Relaxed structures: Pm-3m ErMg(111) on P-3m1 ThCu2P2(0001)

4 cells of ErMg(111) on 7 of ThCu2P2(0001), with [01-1] along [5-4-10]; the film is strained by −0.2% and −0.2% in the plane and +0.2% along its normal. The learned potential PET-MAD placed the film on the substrate, for up to three pairs of terminations. DFT then relaxed up to 6 Å on each side of the interface, with the rest of the substrate held and the rest of the film rigid, and the same atoms of each slab alone.

The interface (56 Cu, 24 Er, 24 Mg, 56 P and 28 Th atoms), relaxed in r2SCAN+rVV10:
188
Lattice="-1.9989 10.3867 0 -7.9957 -6.9245 0 0 0 50.4" pbc="T T F"
Cu -7.999 -2.31 6.625
Cu -4.002 -2.31 6.625
Cu -6 1.153 6.625
Cu -2.003 1.152 6.625
Cu -7.999 4.615 6.625
Cu -4.002 4.615 6.625
Cu -2.003 8.077 6.625
P -8 -4.617 6.845
P -6.001 -1.155 6.845
P -2.003 -1.155 6.845
P -8 2.307 6.845
P -4.002 2.308 6.845
P -6.001 5.77 6.845
P -2.003 5.77 6.845
Th -6.001 -3.463 8.632
Th -8 0 8.632
Th -4.002 0 8.632
Th -0.004 0 8.632
Th -6.001 3.462 8.632
Th -2.003 3.462 8.632
Th -4.002 6.924 8.632
P -7.997 -2.308 10.359
P -3.999 -2.308 10.359
P -5.998 1.154 10.359
P -2.001 1.154 10.359
P -7.997 4.616 10.359
P -3.999 4.616 10.359
P -2.001 8.079 10.359
Cu -7.996 -4.616 10.999
Cu -5.997 -1.154 10.999
Cu -1.999 -1.154 10.999
Cu -7.996 2.308 10.999
Cu -3.998 2.308 10.999
Cu -5.997 5.77 10.999
Cu -1.999 5.77 10.999
Cu -7.996 -2.308 12.758
Cu -3.998 -2.308 12.758
Cu -5.997 1.154 12.758
Cu -1.999 1.154 12.758
Cu -7.996 4.616 12.758
Cu -3.998 4.616 12.758
Cu -1.999 8.078 12.758
P -7.996 -4.616 13.374
P -5.997 -1.154 13.374
P -1.999 -1.154 13.374
P -7.996 2.308 13.374
P -3.998 2.308 13.374
P -5.997 5.77 13.374
P -1.999 5.77 13.374
Th -5.997 -3.462 15.116
Th -7.996 0 15.116
Th -3.998 0 15.116
Th 0 0 15.116
Th -5.997 3.462 15.116
Th -1.999 3.462 15.116
Th -3.998 6.925 15.116
P -7.996 -2.308 16.858
P -3.998 -2.308 16.858
P -5.997 1.154 16.858
P -1.999 1.154 16.858
P -7.996 4.616 16.858
P -3.998 4.616 16.858
P -1.999 8.078 16.858
Cu -7.996 -4.616 17.474
Cu -5.997 -1.154 17.474
Cu -1.999 -1.154 17.474
Cu -7.996 2.308 17.474
Cu -3.998 2.308 17.474
Cu -5.997 5.77 17.474
Cu -1.999 5.77 17.474
Cu -7.996 -2.308 19.233
Cu -3.998 -2.308 19.233
Cu -5.997 1.154 19.233
Cu -1.999 1.154 19.233
Cu -7.996 4.616 19.233
Cu -3.998 4.616 19.233
Cu -1.999 8.078 19.233
P -7.996 -4.616 19.849
P -5.997 -1.154 19.849
P -1.999 -1.154 19.849
P -7.996 2.308 19.849
P -3.998 2.308 19.849
P -5.997 5.77 19.849
P -1.999 5.77 19.849
Th -5.997 -3.462 21.591
Th -7.996 0 21.591
Th -3.998 0 21.591
Th 0 0 21.591
Th -5.997 3.462 21.591
Th -1.999 3.462 21.591
Th -3.998 6.925 21.591
P -7.996 -2.308 23.334
P -3.998 -2.308 23.334
P -5.997 1.154 23.334
P -1.999 1.154 23.334
P -7.996 4.616 23.334
P -3.998 4.616 23.334
P -1.999 8.078 23.334
Cu -7.996 -4.616 23.95
Cu -5.997 -1.154 23.95
Cu -1.999 -1.154 23.95
Cu -7.996 2.308 23.95
Cu -3.998 2.308 23.95
Cu -5.997 5.77 23.95
Cu -1.999 5.77 23.95
Cu -7.958 -2.334 25.712
Cu -3.967 -2.331 25.716
Cu -5.965 1.114 25.708
Cu -1.954 1.131 25.716
Cu -7.967 4.601 25.708
Cu -3.943 4.591 25.708
Cu -1.959 8.046 25.716
P -7.965 -4.632 26.341
P -5.964 -1.191 26.344
P -1.961 -1.179 26.302
P -7.967 2.285 26.312
P -3.958 2.271 26.31
P -1.948 5.747 26.344
P -5.952 5.751 26.311
Th -5.959 3.435 28.012
Th -5.941 -3.515 28.067
Th -7.944 0.005 28.07
Th -3.949 -0.031 28.06
Th -9.971 3.433 28.06
Th -1.998 3.433 28.068
Th -3.962 6.915 28.055
P -7.96 -2.338 29.764
P -5.885 1.107 29.927
P -8.017 4.538 29.931
P -3.978 4.666 29.924
P -3.962 -2.302 29.981
P -1.934 1.116 29.983
P -1.994 8.035 29.977
Cu -7.828 2.219 30.239
Cu -3.97 2.428 30.248
Cu -6.08 5.666 30.243
Cu -1.963 -1.177 30.452
Cu -7.985 -4.624 30.64
Cu -5.967 -1.218 30.634
Cu -1.921 5.755 30.636
Er -3.93 0.298 31.899
Er -9.69 3.229 31.899
Er -4.247 6.77 31.884
Er -7.95 -2.339 32.382
Mg -5.768 -4.639 32.568
Mg -7.073 0.703 32.561
Mg -3.037 3.839 32.556
Mg -1.958 -1.178 33.524
Er -5.95 3.41 33.846
Er -5.157 -1.767 34.132
Er -0.86 1.867 34.13
Er -1.865 6.716 34.127
Mg -3.902 1.071 35.072
Mg -9.017 2.828 35.07
Mg -4.948 6.377 35.063
Mg -7.957 -2.343 35.425
Er -5.928 -4.702 36.047
Er -6.926 0.589 36.041
Er -3.014 4.011 36.042
Er -1.955 -1.201 36.386
Mg -4.954 -1.765 37.282
Mg -0.956 1.697 37.282
Mg -5.954 3.428 37.282
Mg -1.956 6.89 37.282
Er -7.952 -2.342 38.366
Er -3.955 1.12 38.366
Er -8.952 2.851 38.366
Er -4.954 6.313 38.366
Mg -5.952 -4.648 39.41
Mg -1.955 -1.186 39.41
Mg -6.952 0.545 39.41
Mg -2.954 4.008 39.41
Er -4.954 -1.767 40.582
Er -0.956 1.695 40.582
Er -5.953 3.426 40.582
Er -1.956 6.888 40.582
Mg -7.951 -2.345 41.809
Mg -3.953 1.117 41.809
Mg -8.951 2.848 41.809
Mg -4.953 6.311 41.809
Er -5.952 -4.656 42.606
Er -1.954 -1.194 42.606
Er -6.951 0.537 42.606
Er -2.953 3.999 42.606
Mg -4.953 -1.772 43.649
Mg -0.955 1.691 43.649
Mg -5.952 3.422 43.649
Mg -1.955 6.884 43.649

The strained slab of Pm-3m ErMg(111) alone (24 Er and 24 Mg atoms), relaxed in r2SCAN+rVV10:
48
Lattice="-1.9989 10.3867 0 -7.9957 -6.9245 0 0 0 25.6" pbc="T T F"
Er -7.955 -2.414 7.04
Er -3.964 1.043 7.038
Er -8.946 2.768 7.038
Er -4.955 6.232 7.039
Mg -5.951 -4.713 8.008
Mg -1.95 -1.249 8.009
Mg -6.949 0.48 8.019
Mg -2.951 3.941 8.008
Er -4.949 -1.829 9.04
Er -0.951 1.638 9.039
Er -5.948 3.369 9.042
Er -1.952 6.826 9.041
Mg -7.945 -2.4 10.193
Mg -3.949 1.06 10.191
Mg -8.947 2.791 10.191
Mg -4.948 6.256 10.193
Er -5.939 -4.69 11.254
Er -1.941 -1.226 11.256
Er -6.939 0.505 11.257
Er -2.941 3.966 11.253
Mg -4.936 -1.794 12.328
Mg -0.938 1.668 12.328
Mg -5.935 3.399 12.328
Mg -1.938 6.862 12.328
Er -7.934 -2.371 13.412
Er -3.937 1.091 13.412
Er -8.934 2.822 13.412
Er -4.936 6.285 13.412
Mg -5.934 -4.677 14.456
Mg -1.936 -1.214 14.456
Mg -6.934 0.517 14.456
Mg -2.936 3.979 14.456
Er -4.936 -1.796 15.628
Er -0.938 1.666 15.628
Er -5.935 3.397 15.628
Er -1.937 6.859 15.628
Mg -7.933 -2.374 16.855
Mg -3.935 1.089 16.855
Mg -8.932 2.82 16.855
Mg -4.935 6.282 16.855
Er -5.934 -4.685 17.652
Er -1.936 -1.223 17.652
Er -6.933 0.508 17.652
Er -2.935 3.971 17.652
Mg -4.935 -1.8 18.694
Mg -0.937 1.662 18.694
Mg -5.934 3.393 18.694
Mg -1.936 6.855 18.694

The interface (56 Cu, 24 Er, 24 Mg, 56 P and 28 Th atoms), relaxed in r2SCAN+rVV10:
188
Lattice="-1.9989 10.3867 0 -7.9957 -6.9245 0 0 0 50.4" pbc="T T F"
Cu -7.999 -2.31 6.656
Cu -4.002 -2.31 6.656
Cu -6 1.153 6.656
Cu -2.003 1.152 6.656
Cu -7.999 4.615 6.656
Cu -4.002 4.615 6.656
Cu -2.003 8.077 6.656
P -8 -4.617 6.876
P -6.001 -1.155 6.876
P -2.003 -1.155 6.876
P -8 2.307 6.876
P -4.002 2.308 6.876
P -6.001 5.77 6.876
P -2.003 5.77 6.876
Th -6.001 -3.463 8.663
Th -8 0 8.663
Th -4.002 0 8.663
Th -0.004 0 8.663
Th -6.001 3.462 8.663
Th -2.003 3.462 8.663
Th -4.002 6.924 8.663
P -7.997 -2.308 10.391
P -3.999 -2.308 10.391
P -5.998 1.154 10.391
P -2.001 1.154 10.391
P -7.997 4.616 10.391
P -3.999 4.616 10.391
P -2.001 8.079 10.391
Cu -7.996 -4.616 11.031
Cu -5.997 -1.154 11.031
Cu -1.999 -1.154 11.031
Cu -7.996 2.308 11.031
Cu -3.998 2.308 11.031
Cu -5.997 5.77 11.031
Cu -1.999 5.77 11.031
Cu -7.996 -2.308 12.789
Cu -3.998 -2.308 12.789
Cu -5.997 1.154 12.789
Cu -1.999 1.154 12.789
Cu -7.996 4.616 12.789
Cu -3.998 4.616 12.789
Cu -1.999 8.078 12.789
P -7.996 -4.616 13.405
P -5.997 -1.154 13.405
P -1.999 -1.154 13.405
P -7.996 2.308 13.405
P -3.998 2.308 13.405
P -5.997 5.77 13.405
P -1.999 5.77 13.405
Th -5.997 -3.462 15.147
Th -7.996 0 15.147
Th -3.998 0 15.147
Th 0 0 15.147
Th -5.997 3.462 15.147
Th -1.999 3.462 15.147
Th -3.998 6.925 15.147
P -7.996 -2.308 16.89
P -3.998 -2.308 16.89
P -5.997 1.154 16.89
P -1.999 1.154 16.89
P -7.996 4.616 16.89
P -3.998 4.616 16.89
P -1.999 8.078 16.89
Cu -7.996 -4.616 17.506
Cu -5.997 -1.154 17.506
Cu -1.999 -1.154 17.506
Cu -7.996 2.308 17.506
Cu -3.998 2.308 17.506
Cu -5.997 5.77 17.506
Cu -1.999 5.77 17.506
Cu -7.996 -2.308 19.264
Cu -3.998 -2.308 19.264
Cu -5.997 1.154 19.264
Cu -1.999 1.154 19.264
Cu -7.996 4.616 19.264
Cu -3.998 4.616 19.264
Cu -1.999 8.078 19.264
P -7.996 -4.616 19.88
P -5.997 -1.154 19.88
P -1.999 -1.154 19.88
P -7.996 2.308 19.88
P -3.998 2.308 19.88
P -5.997 5.77 19.88
P -1.999 5.77 19.88
Th -5.997 -3.462 21.623
Th -7.996 0 21.623
Th -3.998 0 21.623
Th 0 0 21.623
Th -5.997 3.462 21.623
Th -1.999 3.462 21.623
Th -3.998 6.925 21.623
P -7.996 -2.308 23.365
P -3.998 -2.308 23.365
P -5.997 1.154 23.365
P -1.999 1.154 23.365
P -7.996 4.616 23.365
P -3.998 4.616 23.365
P -1.999 8.078 23.365
Cu -7.996 -4.616 23.981
Cu -5.997 -1.154 23.981
Cu -1.999 -1.154 23.981
Cu -7.996 2.308 23.981
Cu -3.998 2.308 23.981
Cu -5.997 5.77 23.981
Cu -1.999 5.77 23.981
Cu -8.004 -2.313 25.738
Cu -4.001 -2.309 25.746
Cu -5.995 1.149 25.748
Cu -8.003 4.617 25.746
Cu -4.014 4.618 25.743
Cu -2.009 8.088 25.744
Cu -2.018 1.148 25.751
P -8.015 -4.62 26.348
P -5.991 -1.165 26.349
P -7.997 2.32 26.341
P -2.013 5.773 26.331
P -2.013 -1.147 26.367
P -4.011 2.298 26.357
P -6.001 5.768 26.365
Th -6.019 -3.476 28.073
Th -7.992 0.003 28.057
Th -4.024 -0.003 28.13
Th -5.999 3.45 28.095
Th -2.022 3.473 28.055
Th -3.993 6.935 28.086
Th -2.006 10.377 28.084
P -4.015 -2.369 29.973
P -7.978 -2.309 29.961
P -6.019 1.162 30.038
P -2.019 8.078 30.011
P -2.042 1.137 30.072
P -7.935 4.65 30.057
P -4.058 4.649 30.058
Cu -1.96 5.799 30.138
Cu -8.002 2.274 30.173
Cu -8.108 -4.614 30.293
Cu -6 -1.146 30.344
Cu -1.956 -1.136 30.526
Cu -4.022 2.255 30.452
Cu -5.984 5.813 30.656
Mg -2.21 3.773 31.703
Mg -9.501 3.601 31.818
Mg -8.019 0.003 31.942
Er -6.322 -3.483 32.11
Er -6.144 3.337 32.141
Mg -4.043 -1.378 32.286
Er -3.646 6.745 32.26
Er -2.154 1.049 33.013
Mg -5.255 0.6 33.975
Mg -0.947 4.174 34.125
Mg -6.083 5.888 34.065
Mg -1.983 9.015 34.086
Er -3.932 3.418 34.936
Er -7.189 -5.341 34.984
Er -3.009 -1.6 35.163
Er -8.055 -0.01 35.254
Mg -6.046 -2.39 35.807
Mg -7.007 2.902 35.885
Mg -3.073 6.333 35.926
Mg -2.055 1.197 36.239
Er -5.038 0.582 37.204
Er -1.04 4.044 37.204
Er -6.037 5.775 37.204
Er -2.04 9.237 37.204
Mg -7.037 -5.189 38.289
Mg -3.039 -1.726 38.289
Mg -8.036 0.005 38.289
Mg -4.038 3.467 38.289
Er -6.039 -2.307 39.381
Er -2.041 1.155 39.381
Er -7.038 2.886 39.381
Er -3.04 6.348 39.381
Mg -5.039 0.581 40.496
Mg -1.041 4.043 40.496
Mg -6.038 5.774 40.496
Mg -2.04 9.236 40.496
Er -7.036 -5.191 41.638
Er -3.038 -1.728 41.638
Er -8.035 0.003 41.638
Er -4.037 3.465 41.638
Mg -6.037 -2.303 42.657
Mg -2.039 1.159 42.657
Mg -7.036 2.89 42.657
Mg -3.038 6.353 42.657
Er -5.037 0.577 43.69
Er -1.039 4.039 43.69
Er -6.036 5.77 43.69
Er -2.038 9.232 43.69

The strained slab of Pm-3m ErMg(111) alone (24 Er and 24 Mg atoms), relaxed in r2SCAN+rVV10:
48
Lattice="-1.9989 10.3867 0 -7.9957 -6.9245 0 0 0 25.6" pbc="T T F"
Mg -0.979 4.034 6.619
Mg -7.096 -5.283 7.285
Mg -8.123 0.057 7.275
Mg -3.048 -1.737 7.406
Er -6.186 -2.344 8.367
Er -2.163 1.375 8.355
Er -6.865 2.906 8.422
Er -3.066 6.07 8.358
Mg -2.075 9.225 8.88
Mg -5.073 0.452 9.293
Mg -6.112 5.87 9.295
Mg -1.009 4.041 9.569
Er -7.056 -5.312 10.4
Er -2.97 -1.729 10.397
Er -8.104 0.093 10.392
Er -4.089 3.448 10.481
Mg -6.067 -2.312 11.508
Mg -2.056 1.183 11.56
Mg -7.043 2.886 11.61
Mg -3.045 6.316 11.555
Er -5.054 0.579 12.602
Er -1.057 4.041 12.602
Er -6.054 5.773 12.602
Er -2.056 9.235 12.602
Mg -7.053 -5.191 13.687
Mg -3.056 -1.729 13.687
Mg -8.053 0.002 13.687
Mg -4.055 3.464 13.687
Er -6.055 -2.31 14.779
Er -2.057 1.152 14.779
Er -7.054 2.883 14.779
Er -3.057 6.346 14.779
Mg -5.055 0.578 15.894
Mg -1.058 4.04 15.894
Mg -6.055 5.771 15.894
Mg -2.057 9.234 15.894
Er -7.052 -5.193 17.036
Er -3.054 -1.731 17.036
Er -8.052 0 17.036
Er -4.054 3.462 17.036
Mg -6.053 -2.306 18.055
Mg -2.055 1.157 18.055
Mg -7.053 2.888 18.055
Mg -3.055 6.35 18.055
Er -5.053 0.574 19.088
Er -1.056 4.037 19.088
Er -6.053 5.768 19.088
Er -2.055 9.23 19.088
